Relaxed point defects in AsY2Te2Cs (P-3m1)

Each is one defect in a periodic cell, named by the atoms that it adds and removes. Nearby atoms may have rearranged, and its site needn't be the most stable one. Unless it was free, the lattice is the bulk crystal's, which may come from another functional.

Y in place of one As atom (As8Cs9Te18Y19, charge +4), relaxed in r2SCAN+rVV10:
54
Lattice="-12.9439 0 0 -6.472 -11.2098 0 -6.472 3.7366 12.3524" pbc="T T T"
As -6.474 -3.822 0.028
As -17.346 -7.606 0.08
As -8.518 -7.635 0.073
Y -6.505 -9.976 0.37
Y -15.059 -8.774 1.604
Y -10.822 -8.784 1.598
Y -12.941 -5.082 1.618
Y -8.691 -4.935 1.622
Y -4.247 -4.944 1.618
Y -10.639 -1.475 1.594
Y -2.303 -1.476 1.595
Y -6.474 -1.297 1.631
Y -6.461 -7.832 2.249
Te -17.493 -10.027 3.065
Te -8.387 -10.032 3.066
Te -12.938 -2.501 3.256
Te -12.94 -10.028 3.418
Te -15.114 -6.318 3.382
Te -10.756 -6.324 3.374
Te -8.643 -2.488 3.434
Te -4.305 -2.492 3.433
Te -6.467 -5.575 3.809
Cs -12.939 -0.092 6.147
Cs -17.103 0.081 6.139
Cs -8.78 0.075 6.128
Cs -21.573 -7.581 6.166
Cs -17.261 -7.586 6.161
Cs -12.939 -7.506 6.203
Cs -14.984 -3.86 6.165
Cs -10.911 -3.865 6.164
Cs -6.476 -3.184 6.276
Te -21.399 -4.919 8.779
Te -17.442 -4.925 8.771
Te -15.081 -1.38 8.942
Te -10.798 -1.378 8.932
Te -12.949 2.411 8.924
Te -17.251 2.417 8.984
Te -8.648 2.411 8.958
Te -19.422 -1.146 9.056
Te -12.947 -5.312 9.375
Y -23.281 -6.256 10.472
Y -15.554 -6.274 10.46
Y -19.416 -6.304 10.699
Y -21.55 -2.517 10.708
Y -17.278 -2.515 10.704
Y -15.061 1.134 10.676
Y -10.825 1.133 10.671
Y -12.931 -2.537 10.76
Y -19.423 1.252 10.769
As -19.408 -3.811 12.316
As -21.586 -0.089 12.327
As -17.246 -0.09 12.325
As -15.071 3.656 12.324
As -10.821 3.652 12.317

Y in place of one As atom (As8Cs9Te18Y19, charge +6), relaxed in r2SCAN+rVV10:
54
Lattice="-12.9439 0 0 -6.472 -11.2098 0 -6.472 3.7366 12.3524" pbc="T T T"
Y -19.216 -10.81 0.075
As -8.607 -7.379 0.11
As -10.508 -3.973 0.07
As -6.484 -3.77 0.091
Y -2.717 -1.432 1.269
Y -15.071 -8.744 1.583
Y -10.934 -8.721 1.649
Y -13.002 -5.234 1.63
Y -10.14 -1.463 1.602
Y -4.319 -5.012 1.726
Y -6.478 -1.236 1.68
Y -8.588 -5.001 1.808
Y -6.436 -8.088 1.933
Te -12.923 -2.124 2.048
Te -8.412 -10.145 2.734
Te -17.429 -10.119 3.002
Te -4.281 -2.483 3.45
Te -12.981 -9.973 3.461
Te -15.096 -6.308 3.462
Te -10.848 -6.281 3.461
Te -8.513 -2.553 3.644
Te -6.44 -5.98 3.803
Cs -13.015 -0.12 5.934
Cs -14.922 -3.765 6.141
Cs -11.026 -3.741 6.132
Cs -21.696 -7.692 6.176
Cs -17.144 -7.661 6.206
Cs -6.306 -3.374 6.189
Cs -8.745 0.15 6.191
Cs -17.159 0.174 6.187
Cs -13.011 -7.583 6.385
Te -21.426 -4.858 8.558
Te -17.382 -4.887 8.699
Te -15.062 -1.288 8.877
Te -10.842 -1.275 8.868
Te -19.434 -1.186 8.922
Te -12.934 2.406 8.87
Te -13.007 -5.234 9.377
Te -17.514 2.539 9.509
Y -23.232 -5.948 10.432
Y -19.46 -6.209 10.525
Te -8.265 2.734 10.512
Y -21.595 -2.518 10.61
Y -17.235 -2.464 10.656
Y -12.961 -2.477 10.748
Y -15.029 1.132 10.683
Y -10.969 1.072 10.726
Y -15.631 -5.745 10.751
Y -19.246 0.672 11.116
As -21.509 -7.431 12.241
As -19.422 -3.768 12.239
As -17.623 -7.392 12.263
As -23.781 -3.837 12.348
As -21.761 -0.345 12.347

Y in place of one As atom (As8Cs9Te18Y19, charge +3, atomic moments summing to 0.7 μB), relaxed in r2SCAN+rVV10:
54
Lattice="-12.9439 0 0 -6.472 -11.2098 0 -6.472 3.7366 12.3524" pbc="T T T"
As -6.473 -3.824 0.03
As -17.332 -7.584 0.081
As -8.548 -7.603 0.072
Y -6.479 -9.964 0.339
Y -15.068 -8.774 1.597
Y -10.818 -8.784 1.593
Y -12.945 -5.064 1.614
Y -8.698 -4.932 1.621
Y -4.245 -4.946 1.62
Y -10.649 -1.433 1.556
Y -2.297 -1.433 1.555
Y -6.474 -1.3 1.642
Y -6.48 -7.861 2.22
Te -17.47 -10.012 3.095
Te -8.413 -10.024 3.093
Te -12.939 -2.494 3.25
Te -12.943 -10.017 3.421
Te -15.105 -6.312 3.388
Te -10.767 -6.318 3.378
Te -8.657 -2.487 3.43
Te -4.286 -2.493 3.425
Te -6.469 -5.597 3.791
Cs -12.941 -0.096 6.141
Cs -17.109 0.065 6.128
Cs -8.776 0.061 6.122
Cs -21.574 -7.572 6.17
Cs -17.255 -7.576 6.166
Cs -12.938 -7.501 6.208
Cs -14.978 -3.858 6.17
Cs -10.912 -3.862 6.165
Cs -6.471 -3.208 6.285
Te -21.42 -4.913 8.788
Te -17.416 -4.919 8.786
Te -15.073 -1.375 8.94
Te -10.81 -1.376 8.933
Te -12.947 2.412 8.91
Te -8.657 2.388 8.947
Te -17.231 2.387 8.961
Te -19.426 -1.141 9.063
Te -12.946 -5.326 9.384
Y -23.288 -6.318 10.51
Y -15.543 -6.327 10.511
Y -19.415 -6.294 10.69
Y -21.556 -2.522 10.706
Y -17.27 -2.52 10.703
Y -15.048 1.135 10.68
Y -10.836 1.135 10.676
Y -12.935 -2.556 10.771
Y -19.416 1.281 10.774
As -19.411 -3.803 12.317
As -21.588 -0.084 12.321
As -17.243 -0.083 12.32
As -15.019 3.649 12.329
As -10.876 3.645 12.324

Y in place of one As atom (As8Cs9Te18Y19, charge +5, atomic moments summing to 0.6 μB), loosely relaxed in r2SCAN+rVV10:
54
Lattice="-12.9439 0 0 -6.472 -11.2098 0 -6.472 3.7366 12.3524" pbc="T T T"
Y -19.217 -10.92 0.074
As -8.647 -7.296 0.115
As -10.525 -3.94 0.055
As -6.484 -3.761 0.088
Y -2.696 -1.432 1.279
Y -15.085 -8.741 1.587
Y -13.022 -5.218 1.633
Y -10.203 -1.427 1.568
Y -10.931 -8.709 1.654
Y -4.323 -5.017 1.711
Y -6.483 -1.222 1.678
Y -8.604 -4.959 1.81
Y -6.488 -8.124 1.87
Te -12.955 -2.17 2.195
Te -8.453 -10.139 2.804
Te -17.437 -10.084 3.027
Te -4.299 -2.495 3.444
Te -12.989 -9.953 3.471
Te -15.104 -6.305 3.475
Te -10.865 -6.264 3.468
Te -8.534 -2.503 3.636
Te -6.449 -6.014 3.757
Cs -13.009 -0.129 5.928
Cs -14.916 -3.756 6.134
Cs -11.01 -3.728 6.14
Cs -21.695 -7.703 6.166
Cs -17.153 -7.65 6.204
Cs -19.237 -3.445 6.188
Cs -8.741 0.164 6.205
Cs -4.225 0.153 6.176
Cs -13.033 -7.571 6.381
Te -21.416 -4.874 8.587
Te -17.301 -4.915 8.75
Te -15.065 -1.28 8.863
Te -10.838 -1.267 8.863
Te -19.425 -1.219 8.914
Te -12.924 2.412 8.861
Te -12.978 -5.202 9.327
Te -17.489 2.52 9.43
Y -23.235 -5.983 10.447
Te -8.291 2.684 10.385
Y -19.415 -6.205 10.545
Y -21.595 -2.519 10.62
Y -17.222 -2.47 10.671
Y -12.967 -2.469 10.741
Y -15.032 1.147 10.68
Y -10.963 1.081 10.725
Y -15.522 -5.762 10.837
Y -19.249 0.679 11.085
As -21.474 -7.429 12.239
As -19.429 -3.763 12.247
As -17.586 -7.386 12.296
As -10.836 -3.832 12.337
As -21.758 -0.337 12.343

Y in place of one Cs atom (As9Cs8Te18Y19, charge +2), loosely relaxed in r2SCAN+rVV10:
54
Lattice="-12.9439 0 0 -6.472 -11.2098 0 -6.472 3.7366 12.3524" pbc="T T T"
As -17.261 -7.48 0.034
As -8.628 -7.48 0.031
As -15.103 -3.738 0.027
As -10.786 -3.736 0.029
As -6.471 -3.739 0.012
As -8.632 -0.002 0.03
As -4.316 -0.003 0.026
As -12.944 -0.004 0.07
Y -15.045 -8.69 1.581
Y -10.834 -8.694 1.585
Y -6.469 -8.659 1.565
Y -12.944 -5.042 1.586
Y -8.622 -4.981 1.648
Y -4.328 -4.98 1.647
Y -10.729 -1.28 1.565
Y -6.474 -1.259 1.647
Y -2.214 -1.281 1.565
Te -12.943 -9.954 3.392
Te -6.474 -6.254 3.415
Te -15.09 -6.235 3.386
Te -10.802 -6.239 3.386
Te -8.648 -2.486 3.417
Te -4.297 -2.483 3.415
Te -17.292 -9.991 3.537
Te -8.595 -9.998 3.528
Te -12.95 -2.446 3.527
Y -12.941 0.002 5.081
Cs -12.942 -7.477 6.214
Cs -17.209 -7.401 6.247
Cs -8.675 -7.406 6.246
Cs -15.139 -3.811 6.247
Cs -10.749 -3.818 6.244
Cs -19.416 -3.742 6.191
Cs -8.534 0.001 6.245
Cs -4.397 -0.002 6.243
Te -15.036 -1.21 8.865
Te -10.855 -1.206 8.861
Te -12.941 2.415 8.859
Te -21.57 -4.978 9.008
Te -17.262 -4.978 9.012
Te -12.945 -4.988 8.999
Te -19.417 -1.254 9.014
Te -17.263 2.492 9.003
Te -8.623 2.492 8.997
Y -19.409 -6.28 10.693
Y -23.733 -6.23 10.747
Y -15.089 -6.234 10.748
Y -21.614 -2.463 10.695
Y -17.2 -2.46 10.695
Y -12.935 -2.465 10.707
Y -15.07 1.233 10.703
Y -10.805 1.231 10.706
Y -19.413 1.254 10.75
As -19.418 -3.74 12.338

Te in place of one As atom (As19Cs20Te41Y40, charge +1), relaxed in r2SCAN+rVV10:
120
Lattice="-10.7866 -3.7366 -12.3524 10.7866 -3.7366 -12.3524 -2.1573 -11.2098 12.3524" pbc="T T T"
Cs -2.155 -11.212 -18.52
Cs -4.315 -7.47 -18.519
Cs 0.001 -7.473 -18.522
Te 0.006 -12.458 -15.757
Te -2.156 -8.719 -15.763
Te 2.161 -8.719 -15.76
Te -4.314 -4.979 -15.755
Te 0 -4.98 -15.757
Te 4.316 -4.979 -15.753
Y -2.155 -13.69 -13.981
Y -4.307 -9.962 -13.985
Y 0.002 -9.959 -13.985
Y 4.316 -9.961 -13.979
Y -6.462 -6.232 -13.98
Y -2.152 -6.229 -13.983
Y 2.154 -6.23 -13.981
Y 6.465 -6.232 -13.977
As 0.005 -14.94 -12.355
As -2.157 -11.208 -12.358
As 2.161 -11.205 -12.355
As -4.313 -7.473 -12.357
As 0.001 -7.471 -12.358
As 4.313 -7.473 -12.353
As -6.463 -3.736 -12.353
As -2.152 -3.737 -12.352
As 2.152 -3.736 -12.353
As 6.464 -3.737 -12.352
Y -2.156 -16.05 -10.657
Y -4.323 -12.432 -10.734
Y 0.013 -12.432 -10.74
Y -6.458 -8.736 -10.734
Y -2.156 -8.712 -10.742
Y 2.156 -8.712 -10.735
Y 6.454 -8.744 -10.732
Y -8.509 -5.05 -10.655
Y 8.503 -5.053 -10.654
Y -4.287 -4.983 -10.735
Y 0 -4.983 -10.73
Y 4.283 -4.982 -10.733
Te -4.305 -17.441 -8.968
Te -0.007 -17.44 -8.964
Te -6.467 -13.697 -8.951
Te 2.153 -13.698 -8.953
Te -8.624 -9.959 -8.951
Te -4.304 -9.955 -8.953
Te -0.003 -9.957 -8.962
Te -10.789 -6.217 -8.965
Te -2.15 -6.228 -8.951
Te -2.156 -13.632 -8.915
Te 4.304 -9.966 -8.949
Te -6.414 -6.261 -8.914
Te 6.407 -6.262 -8.913
Te 2.15 -6.229 -8.946
Cs 0.004 -14.951 -6.171
Cs 4.315 -14.95 -6.183
Cs -4.319 -14.949 -6.169
Cs -6.442 -11.191 -6.202
Cs -2.158 -11.183 -6.154
Cs 2.128 -11.201 -6.2
Cs 6.475 -11.206 -6.184
Cs -8.631 -7.476 -6.169
Cs -4.284 -7.48 -6.152
Cs 0.001 -7.499 -6.198
Cs -6.473 -3.733 -6.169
Cs -2.161 -3.732 -6.181
Cs 2.163 -3.734 -6.183
Cs 4.285 -7.491 -6.15
Te -4.309 -12.454 -3.406
Te -0.007 -12.454 -3.401
Te 8.631 -12.465 -3.387
Te -8.563 -12.419 -3.442
Te 4.257 -12.422 -3.439
Te -6.462 -8.717 -3.404
Te -2.154 -8.725 -3.391
Te 2.148 -8.726 -3.4
Te 6.467 -8.723 -3.402
Te -4.31 -4.984 -3.4
Te -0.001 -5.05 -3.438
Te 4.311 -4.987 -3.401
Te -2.151 -1.244 -3.389
Te 2.148 -1.242 -3.385
Y -10.659 -13.629 -1.7
Y 6.351 -13.632 -1.698
Y -0.001 -2.632 -1.696
Y -6.441 -13.701 -1.62
Y -2.157 -13.7 -1.623
Y 2.13 -13.701 -1.618
Y -4.312 -9.971 -1.618
Y -0.002 -9.97 -1.611
Y -8.611 -9.939 -1.621
Y 4.302 -9.947 -1.618
Y -2.17 -6.25 -1.612
Y 2.166 -6.25 -1.618
As -6.47 -11.21 0
As -2.158 -11.211 0.006
As 2.157 -11.21 0.004
As 6.469 -11.203 -0.001
As -4.317 -7.478 0.002
As 0 -7.475 0.005
As 4.315 -7.473 0
As -2.162 -3.742 0.003
As 2.161 -3.743 0
Te 0 0 -0.001
Y -8.622 -12.45 1.624
Y -4.312 -12.452 1.628
Y -0.005 -12.453 1.63
Y 4.304 -12.45 1.627
Y -6.473 -8.721 1.626
Y -2.158 -8.722 1.632
Y 2.15 -8.721 1.633
Y -0.002 -4.992 1.628
Te -6.474 -13.704 3.399
Te -2.157 -13.702 3.404
Te 2.157 -13.705 3.402
Te -4.317 -9.963 3.407
Te 0 -9.964 3.411
Te -2.163 -6.224 3.404
Cs -2.158 -11.21 6.17
Cs 2.158 -11.214 6.167
Cs -0.003 -7.469 6.168
